Relaxed structures: Pm-3m ScPt3(100) on P42/mmc PtS(112)

7 cells of ScPt3(100) on 3 of PtS(112), with [012] along [20-1]; the film is strained by +4.9% and −0.1% in the plane and −2.1% along its normal. The learned potential PET-MAD placed the film on the substrate, for up to three pairs of terminations. DFT then relaxed up to 6 Å on each side of the interface, with the rest of the substrate held and the rest of the film rigid, and the same atoms of each slab alone.

The interface (135 Pt, 72 S and 21 Sc atoms), relaxed in r2SCAN+rVV10:
228
Lattice="4.9164 7.8512 0 -9.8329 7.8512 0 0 0 46.08" pbc="T T F"
S 0.08 3.811 6.692
S -7.472 7.736 6.702
S -2.556 7.736 6.702
S 2.361 7.736 6.702
S -4.837 11.662 6.692
S 0.08 11.662 6.692
Pt 1.019 1.764 7.006
Pt -3.489 5.686 7.005
Pt 1.428 5.686 7.005
Pt -3.898 9.615 7.006
Pt 1.019 9.615 7.006
Pt -3.489 13.537 7.005
Pt -1.291 4.387 8.484
Pt -6.091 8.314 8.486
Pt -1.174 8.314 8.486
Pt 3.742 8.314 8.486
Pt -6.207 12.238 8.484
Pt -1.291 12.238 8.484
S -2.43 2.387 8.585
S -4.952 6.31 8.588
S -0.036 6.31 8.588
S -7.346 10.238 8.585
S -2.43 10.238 8.585
S -4.952 14.161 8.588
S 0.01 0.881 10.468
Pt 1.26 2.822 10.494
S -2.47 4.805 10.467
S 2.446 4.805 10.467
Pt -3.722 6.747 10.495
Pt 1.195 6.746 10.495
S -4.907 8.732 10.468
S 0.01 8.732 10.468
Pt -3.656 10.673 10.494
Pt 1.26 10.673 10.494
S -2.47 12.656 10.467
Pt -3.722 14.598 10.495
Pt -1.229 1.308 12.37
S 0 3.27 12.37
Pt -6.145 5.233 12.37
Pt -1.229 5.233 12.37
S -7.375 7.196 12.37
S -2.458 7.196 12.37
S 2.458 7.196 12.37
Pt -6.145 9.159 12.37
Pt -1.229 9.159 12.37
S -4.916 11.122 12.37
S 0 11.122 12.37
Pt -6.145 13.084 12.37
Pt -3.687 3.694 14.286
Pt 1.229 3.694 14.286
S -4.916 5.657 14.286
S 0 5.657 14.286
Pt -8.604 7.62 14.286
Pt -3.687 7.62 14.286
Pt 1.229 7.619 14.286
S -7.375 9.582 14.286
S -2.458 9.582 14.286
S 2.458 9.582 14.286
Pt -3.687 11.545 14.286
S -4.916 13.508 14.286
S 0 0.192 16.203
Pt -1.229 2.155 16.203
S -2.458 4.117 16.203
S 2.458 4.117 16.203
Pt -6.145 6.08 16.203
Pt -1.229 6.08 16.203
Pt 3.687 6.08 16.203
S -4.916 8.043 16.203
S 0 8.043 16.203
Pt -6.145 10.006 16.203
Pt -1.229 10.006 16.203
S -2.458 11.969 16.203
S 0 2.578 18.119
Pt -3.687 4.541 18.119
Pt 1.229 4.541 18.119
S -7.375 6.504 18.119
S -2.458 6.504 18.119
S 2.458 6.504 18.119
Pt -8.604 8.466 18.119
Pt -3.687 8.466 18.119
Pt 1.229 8.466 18.119
S -4.916 10.429 18.119
S 0 10.429 18.119
Pt -3.687 12.392 18.119
Pt -1.229 3.001 20.036
S -4.916 4.964 20.036
S 0 4.964 20.036
Pt -6.145 6.927 20.036
Pt -1.229 6.927 20.036
Pt 3.687 6.927 20.036
S -7.375 8.89 20.036
S -2.458 8.89 20.036
S 2.458 8.89 20.036
Pt -6.145 10.853 20.036
Pt -1.229 10.853 20.036
S -4.916 12.815 20.036
S -2.458 3.425 21.952
Pt -3.687 5.388 21.952
Pt 1.229 5.388 21.952
S -4.916 7.351 21.952
S 0 7.351 21.952
Pt -8.604 9.313 21.952
Pt -3.687 9.313 21.952
Pt 1.229 9.313 21.952
S -7.375 11.276 21.952
S -2.458 11.276 21.952
Pt -3.687 13.239 21.952
S -4.916 15.202 21.952
S 0.004 1.898 23.841
Pt -1.186 3.876 23.825
S 2.492 5.826 23.831
Pt -1.262 7.786 23.839
Pt 3.663 7.815 23.817
S -2.463 5.817 23.866
Pt -6.181 7.76 23.865
S -4.928 9.722 23.88
S -0.009 9.747 23.87
Pt -6.115 11.707 23.863
Pt -1.227 11.71 23.86
S -2.492 13.647 23.9
S 0.085 4.286 25.69
S 2.454 8.251 25.726
Pt 1.232 2.265 25.766
S -4.949 4.29 25.786
Pt -3.69 6.229 25.797
Pt 1.332 6.221 25.766
S -7.371 8.154 25.8
S -2.432 8.168 25.775
Pt -3.712 10.104 25.827
Pt 1.179 10.179 25.821
S -4.968 12.093 25.853
Pt -3.678 14.029 25.88
Pt 3.751 8.68 27.617
Pt -6.519 12.685 27.645
S -2.384 2.77 27.722
Pt -1.032 4.586 27.712
S -4.927 6.655 27.745
Pt -1.083 8.527 27.679
Pt -6.044 8.688 27.68
S -2.423 10.513 27.703
Pt -1.378 12.601 27.676
S 0.263 6.6 27.801
S -7.479 10.616 27.762
S -4.983 14.541 27.777
Sc 0.627 2.924 29.702
Pt 1.527 5.759 29.657
Sc -1.45 6.42 29.833
Pt -4.146 6.93 29.849
Sc -7.037 7.353 29.822
Pt -9.742 7.988 29.835
Sc 2.063 8.548 29.807
Sc -3.487 9.644 29.834
Pt -2.202 3.608 29.881
Sc -4.908 4.062 29.886
Pt -6.179 10.224 29.869
Pt -2.776 12.464 29.917
Sc -5.498 13.034 29.984
Pt -0.594 9.21 30.067
Pt -1.024 1.807 31.707
Pt 2.432 4.075 31.652
Pt -0.34 4.614 31.694
Pt -8.066 9.134 31.719
Pt -3.132 5.246 31.817
Pt -5.937 5.754 31.801
Pt 3.158 6.884 31.752
Pt 0.389 7.357 31.762
Pt -2.454 8.007 31.801
Pt -5.278 8.543 31.793
Pt 1.132 10.27 31.823
Pt -4.533 11.334 31.798
Pt -3.806 14.187 31.799
Pt -1.752 10.817 31.861
Pt 0.018 0.138 33.701
Sc 0.716 2.948 33.687
Pt -2.065 3.503 33.709
Sc -4.89 4.073 33.742
Pt 1.406 5.724 33.697
Sc -1.376 6.3 33.718
Pt -4.215 6.882 33.732
Sc -7.013 7.461 33.727
Sc 2.137 8.547 33.72
Pt -0.661 9.104 33.713
Sc -3.515 9.67 33.745
Pt -6.338 10.259 33.7
Pt -2.817 12.483 33.745
Sc -5.628 13.038 33.701
Pt -1.043 1.824 35.63
Pt 2.469 4.067 35.63
Pt -0.341 4.63 35.63
Pt -3.15 5.189 35.63
Pt -5.96 5.751 35.63
Pt 3.17 6.873 35.63
Pt 0.362 7.432 35.63
Pt -2.448 7.994 35.63
Pt -5.257 8.554 35.63
Pt -8.067 9.116 35.63
Pt 1.063 10.238 35.63
Pt -1.745 10.797 35.63
Pt -4.555 11.359 35.63
Pt -3.852 14.162 35.63
Pt 0.009 0.14 37.55
Sc 0.716 2.947 37.618
Pt -2.098 3.505 37.55
Sc -4.903 4.069 37.618
Pt 1.414 5.748 37.55
Sc -1.391 6.312 37.618
Pt -4.205 6.87 37.55
Sc -7.01 7.433 37.618
Sc 2.12 8.555 37.618
Pt -0.693 9.113 37.55
Sc -3.498 9.677 37.618
Pt -6.312 10.235 37.55
Pt -2.8 12.478 37.55
Sc -5.605 13.041 37.618
Pt -1.04 1.823 39.414
Pt 2.472 4.067 39.414
Pt -0.339 4.628 39.408
Pt -3.147 5.188 39.414
Pt -5.957 5.75 39.408
Pt 3.173 6.871 39.408
Pt 0.365 7.431 39.414
Pt -2.446 7.993 39.408
Pt -5.254 8.553 39.414
Pt -8.064 9.114 39.408
Pt 1.066 10.236 39.408
Pt -1.742 10.796 39.414
Pt -4.553 11.358 39.408
Pt -3.849 14.161 39.414

The strained slab of Pm-3m ScPt3(100) alone (63 Pt and 21 Sc atoms), relaxed in r2SCAN+rVV10:
84
Lattice="4.9164 7.8512 0 -9.8329 7.8512 0 0 0 23.04" pbc="T T F"
Pt 0.02 0.128 6.81
Sc 0.72 2.93 6.79
Pt -2.086 3.492 6.81
Sc -4.898 4.052 6.79
Pt 1.424 5.735 6.81
Sc -1.386 6.294 6.79
Pt -4.195 6.857 6.81
Sc -7.005 7.416 6.79
Sc 2.126 8.537 6.79
Pt -0.683 9.1 6.81
Sc -3.493 9.66 6.79
Pt -6.301 10.222 6.81
Pt -2.79 12.465 6.81
Sc -5.6 13.024 6.79
Pt -1.034 1.809 8.675
Pt 2.477 4.052 8.675
Pt -0.332 4.613 8.664
Pt -3.141 5.174 8.675
Pt -5.951 5.735 8.663
Pt 3.18 6.856 8.663
Pt 0.37 7.417 8.675
Pt -2.439 7.978 8.663
Pt -5.248 8.539 8.675
Pt -8.058 9.1 8.663
Pt 1.073 10.221 8.663
Pt -1.737 10.782 8.675
Pt -4.546 11.343 8.663
Pt -3.844 14.147 8.675
Pt 0.019 0.127 10.609
Sc 0.722 2.931 10.611
Pt -2.088 3.491 10.609
Sc -4.897 4.052 10.611
Pt 1.424 5.735 10.609
Sc -1.386 6.296 10.611
Pt -4.195 6.856 10.609
Sc -7.005 7.417 10.611
Sc 2.126 8.539 10.611
Pt -0.683 9.1 10.609
Sc -3.493 9.66 10.611
Pt -6.302 10.221 10.609
Pt -2.79 12.464 10.609
Sc -5.6 13.025 10.611
Pt -1.035 1.808 12.527
Pt 2.477 4.051 12.527
Pt -0.333 4.614 12.528
Pt -3.142 5.173 12.527
Pt -5.952 5.735 12.528
Pt 3.179 6.857 12.528
Pt 0.37 7.416 12.527
Pt -2.44 7.978 12.528
Pt -5.249 8.538 12.527
Pt -8.059 9.1 12.528
Pt 1.072 10.222 12.528
Pt -1.737 10.781 12.527
Pt -4.547 11.343 12.528
Pt -3.844 14.146 12.527
Pt 0.018 0.124 14.448
Pt -2.089 3.489 14.448
Pt 1.423 5.732 14.448
Pt -4.196 6.854 14.448
Pt -0.684 9.097 14.448
Pt -6.303 10.219 14.448
Pt -2.791 12.462 14.448
Sc 0.724 2.931 14.516
Sc -4.895 4.053 14.516
Sc -1.383 6.296 14.516
Sc -7.002 7.418 14.516
Sc 2.129 8.539 14.516
Sc -3.49 9.661 14.516
Sc -5.597 13.026 14.516
Pt -1.032 1.808 16.312
Pt 2.48 4.051 16.312
Pt -0.33 4.612 16.305
Pt -3.139 5.173 16.312
Pt -5.949 5.734 16.305
Pt 3.182 6.855 16.305
Pt 0.373 7.416 16.312
Pt -2.437 7.977 16.305
Pt -5.246 8.537 16.312
Pt -8.056 9.099 16.305
Pt 1.075 10.22 16.305
Pt -1.734 10.78 16.312
Pt -4.544 11.342 16.305
Pt -3.841 14.145 16.312

The interface (135 Pt, 72 S and 21 Sc atoms), relaxed in r2SCAN+rVV10:
228
Lattice="4.9164 7.8512 0 -9.8329 7.8512 0 0 0 46.08" pbc="T T F"
S 0.08 3.811 6.688
S -7.472 7.736 6.699
S -2.556 7.736 6.699
S 2.361 7.736 6.699
S -4.837 11.662 6.688
S 0.08 11.662 6.688
Pt 1.019 1.764 7.002
Pt -3.489 5.686 7.001
Pt 1.428 5.686 7.001
Pt -3.898 9.615 7.002
Pt 1.019 9.615 7.002
Pt -3.489 13.537 7.001
Pt -1.291 4.387 8.48
Pt -6.091 8.314 8.482
Pt -1.174 8.314 8.482
Pt 3.742 8.314 8.482
Pt -6.207 12.238 8.48
Pt -1.291 12.238 8.48
S -2.43 2.387 8.581
S -4.952 6.31 8.584
S -0.036 6.31 8.584
S -7.346 10.238 8.581
S -2.43 10.238 8.581
S -4.952 14.161 8.584
S 0.01 0.881 10.465
Pt 1.26 2.822 10.49
S -2.47 4.805 10.464
S 2.446 4.805 10.464
Pt -3.722 6.747 10.492
Pt 1.195 6.746 10.492
S -4.907 8.732 10.465
S 0.01 8.732 10.465
Pt -3.656 10.673 10.49
Pt 1.26 10.673 10.49
S -2.47 12.656 10.464
Pt -3.722 14.598 10.492
Pt -1.229 1.308 12.366
S 0 3.27 12.366
Pt -6.145 5.233 12.366
Pt -1.229 5.233 12.366
S -7.375 7.196 12.366
S -2.458 7.196 12.366
S 2.458 7.196 12.366
Pt -6.145 9.159 12.366
Pt -1.229 9.159 12.366
S -4.916 11.122 12.366
S 0 11.122 12.366
Pt -6.145 13.084 12.366
Pt -3.687 3.694 14.283
Pt 1.229 3.694 14.283
S -4.916 5.657 14.283
S 0 5.657 14.283
Pt -8.604 7.62 14.283
Pt -3.687 7.62 14.283
Pt 1.229 7.619 14.283
S -7.375 9.582 14.283
S -2.458 9.582 14.283
S 2.458 9.582 14.283
Pt -3.687 11.545 14.283
S -4.916 13.508 14.283
S 0 0.192 16.199
Pt -1.229 2.155 16.199
S -2.458 4.117 16.199
S 2.458 4.117 16.199
Pt -6.145 6.08 16.199
Pt -1.229 6.08 16.199
Pt 3.687 6.08 16.199
S -4.916 8.043 16.199
S 0 8.043 16.199
Pt -6.145 10.006 16.199
Pt -1.229 10.006 16.199
S -2.458 11.969 16.199
S 0 2.578 18.116
Pt -3.687 4.541 18.116
Pt 1.229 4.541 18.116
S -7.375 6.504 18.116
S -2.458 6.504 18.116
S 2.458 6.504 18.116
Pt -8.604 8.466 18.116
Pt -3.687 8.466 18.116
Pt 1.229 8.466 18.116
S -4.916 10.429 18.116
S 0 10.429 18.116
Pt -3.687 12.392 18.116
Pt -1.229 3.001 20.032
S -4.916 4.964 20.032
S 0 4.964 20.032
Pt -6.145 6.927 20.032
Pt -1.229 6.927 20.032
Pt 3.687 6.927 20.032
S -7.375 8.89 20.032
S -2.458 8.89 20.032
S 2.458 8.89 20.032
Pt -6.145 10.853 20.032
Pt -1.229 10.853 20.032
S -4.916 12.815 20.032
S -2.458 3.425 21.949
Pt -3.687 5.388 21.949
Pt 1.229 5.388 21.949
S -4.916 7.351 21.949
S 0 7.351 21.949
Pt -8.604 9.313 21.949
Pt -3.687 9.313 21.949
Pt 1.229 9.313 21.949
S -7.375 11.276 21.949
S -2.458 11.276 21.949
Pt -3.687 13.239 21.949
S -4.916 15.202 21.949
Pt -1.183 3.869 23.844
S -2.412 5.833 23.813
Pt -6.193 7.808 23.815
Pt -1.266 7.834 23.797
S 0.003 9.757 23.839
Pt -6.123 11.725 23.84
Pt -1.161 11.748 23.802
S -2.446 13.673 23.848
S -0.016 1.877 23.881
S 2.429 5.804 23.903
Pt 3.632 7.781 23.859
S -4.928 9.75 23.864
S -4.843 4.326 25.687
S -2.43 8.271 25.729
Pt -3.538 6.236 25.783
S -7.351 8.199 25.757
S 2.447 8.187 25.813
Pt 1.143 10.123 25.832
Pt -3.767 10.166 25.843
S -4.936 12.152 25.763
Pt -3.648 14.076 25.802
Pt 1.154 2.251 25.87
S -0.073 4.258 25.851
Pt 1.267 6.162 25.916
Pt -6.08 4.874 27.499
Pt -1.662 4.893 27.532
Pt -5.89 8.669 27.527
Pt -1.062 8.813 27.526
Pt -1.103 0.916 27.613
S -2.309 10.75 27.578
Pt -6.331 12.582 27.58
S -4.968 14.56 27.624
S -0.111 6.719 27.731
S -7.326 10.527 27.709
S -2.639 2.849 27.779
S -4.686 6.722 27.766
Pt -3.3 5.948 29.535
Pt 0.772 10.894 29.585
Pt -6.284 6.602 29.716
Pt -8.332 9.955 29.714
Pt -4.174 14.98 29.722
Pt -1.185 2.617 29.781
Pt -0.467 5.455 29.831
Pt 0.175 8.253 29.805
Pt -2.737 8.753 29.762
Pt -2.194 11.55 29.751
Pt -4.827 12.246 29.846
Pt 2.287 5.006 29.878
Pt 2.887 7.694 29.874
Pt -5.458 9.458 29.919
Sc -5.1 4.902 31.526
Pt -2.289 4.399 31.6
Sc -1.614 7.159 31.625
Pt -4.4 7.666 31.632
Sc -7.217 8.282 31.649
Sc 1.917 9.453 31.642
Pt -0.862 9.998 31.643
Pt -0.093 1.021 31.686
Sc 0.519 3.78 31.692
Pt 1.207 6.609 31.748
Sc -3.695 10.498 31.707
Pt -6.53 11.103 31.733
Pt -2.983 13.329 31.655
Sc -5.799 13.915 31.709
Pt -1.256 2.69 33.587
Pt -4.049 3.269 33.561
Pt 2.269 4.932 33.635
Pt -0.551 5.486 33.599
Pt -3.36 6.032 33.566
Pt -6.151 6.583 33.555
Pt -8.958 7.162 33.612
Pt 2.977 7.761 33.587
Pt 0.159 8.313 33.601
Pt -2.636 8.827 33.593
Pt -5.452 9.384 33.598
Pt -8.257 9.973 33.621
Pt -1.926 11.652 33.587
Pt -4.746 12.216 33.606
Pt -0.188 1.001 35.513
Sc 0.511 3.803 35.509
Pt -2.295 4.365 35.513
Sc -5.108 4.924 35.509
Pt 1.217 6.609 35.513
Sc -1.596 7.167 35.509
Pt -4.402 7.73 35.513
Sc -7.215 8.289 35.509
Sc 1.915 9.411 35.509
Pt -0.89 9.973 35.513
Sc -3.703 10.532 35.509
Pt -6.509 11.095 35.513
Pt -2.997 13.338 35.513
Sc -5.81 13.897 35.509
Pt -1.24 2.684 37.471
Pt -4.047 3.247 37.471
Pt 2.271 4.927 37.471
Pt -0.535 5.49 37.471
Pt -3.347 6.049 37.471
Pt -6.154 6.612 37.471
Pt -8.966 7.17 37.471
Pt 2.976 7.733 37.471
Pt 0.164 8.292 37.471
Pt -2.643 8.855 37.471
Pt -5.454 9.414 37.471
Pt -8.261 9.976 37.471
Pt -1.943 11.657 37.471
Pt -4.75 12.22 37.471
Pt -0.187 1.002 39.358
Sc 0.514 3.803 39.405
Pt -2.295 4.367 39.358
Sc -5.105 4.925 39.405
Pt 1.217 6.61 39.358
Sc -1.593 7.168 39.405
Pt -4.402 7.732 39.358
Sc -7.212 8.289 39.405
Sc 1.918 9.411 39.405
Pt -0.89 9.975 39.358
Sc -3.7 10.533 39.405
Pt -6.509 11.097 39.358
Pt -2.997 13.34 39.358
Sc -5.807 13.897 39.405

The strained slab of Pm-3m ScPt3(100) alone (63 Pt and 21 Sc atoms), relaxed in r2SCAN+rVV10:
84
Lattice="4.9164 7.8512 0 -9.8329 7.8512 0 0 0 23.04" pbc="T T F"
Pt -1.233 2.68 6.717
Pt -4.042 3.241 6.728
Pt 2.279 4.923 6.717
Pt -0.531 5.484 6.728
Pt -3.34 6.045 6.717
Pt -6.149 6.606 6.728
Pt -8.959 7.166 6.717
Pt 2.981 7.727 6.728
Pt 0.172 8.288 6.717
Pt -2.638 8.849 6.728
Pt -5.447 9.41 6.717
Pt -8.257 9.971 6.728
Pt -1.935 11.653 6.717
Pt -4.744 12.214 6.728
Sc 0.523 3.801 8.525
Sc -5.096 4.923 8.525
Sc -1.584 7.166 8.526
Sc -7.203 8.288 8.525
Sc 1.927 9.409 8.526
Sc -3.692 10.531 8.526
Sc -5.798 13.896 8.525
Pt -0.18 0.998 8.578
Pt -2.287 4.362 8.578
Pt 1.225 6.606 8.578
Pt -4.394 7.727 8.578
Pt -0.882 9.97 8.578
Pt -6.501 11.092 8.578
Pt -2.989 13.335 8.578
Pt -1.233 2.679 10.506
Pt -4.042 3.241 10.499
Pt 2.278 4.923 10.506
Pt -0.53 5.484 10.499
Pt -3.34 6.044 10.506
Pt -6.149 6.606 10.499
Pt -8.959 7.166 10.506
Pt 2.982 7.727 10.499
Pt 0.171 8.288 10.506
Pt -2.637 8.849 10.499
Pt -5.447 9.409 10.506
Pt -8.256 9.97 10.499
Pt -1.936 11.652 10.506
Pt -4.744 12.214 10.499
Pt -0.178 0.998 12.421
Sc 0.52 3.8 12.417
Pt -2.285 4.363 12.421
Sc -5.098 4.922 12.417
Pt 1.227 6.606 12.421
Sc -1.587 7.165 12.417
Pt -4.392 7.728 12.421
Sc -7.205 8.287 12.417
Sc 1.925 9.408 12.417
Pt -0.88 9.971 12.421
Sc -3.694 10.53 12.417
Pt -6.499 11.093 12.421
Pt -2.987 13.336 12.421
Sc -5.801 13.895 12.417
Pt -1.231 2.682 14.379
Pt -4.038 3.245 14.379
Pt 2.281 4.925 14.379
Pt -0.526 5.488 14.379
Pt -3.338 6.046 14.379
Pt -6.145 6.609 14.379
Pt -8.957 7.168 14.379
Pt 2.986 7.731 14.379
Pt 0.174 8.29 14.379
Pt -2.633 8.853 14.379
Pt -5.445 9.411 14.379
Pt -8.252 9.974 14.379
Pt -1.933 11.654 14.379
Pt -4.74 12.217 14.379
Pt -0.178 1 16.266
Sc 0.523 3.801 16.313
Pt -2.285 4.365 16.266
Sc -5.095 4.922 16.313
Pt 1.227 6.608 16.266
Sc -1.584 7.165 16.313
Pt -4.392 7.73 16.266
Sc -7.202 8.287 16.313
Sc 1.928 9.409 16.313
Pt -0.88 9.973 16.266
Sc -3.691 10.53 16.313
Pt -6.499 11.095 16.266
Pt -2.987 13.338 16.266
Sc -5.798 13.895 16.313
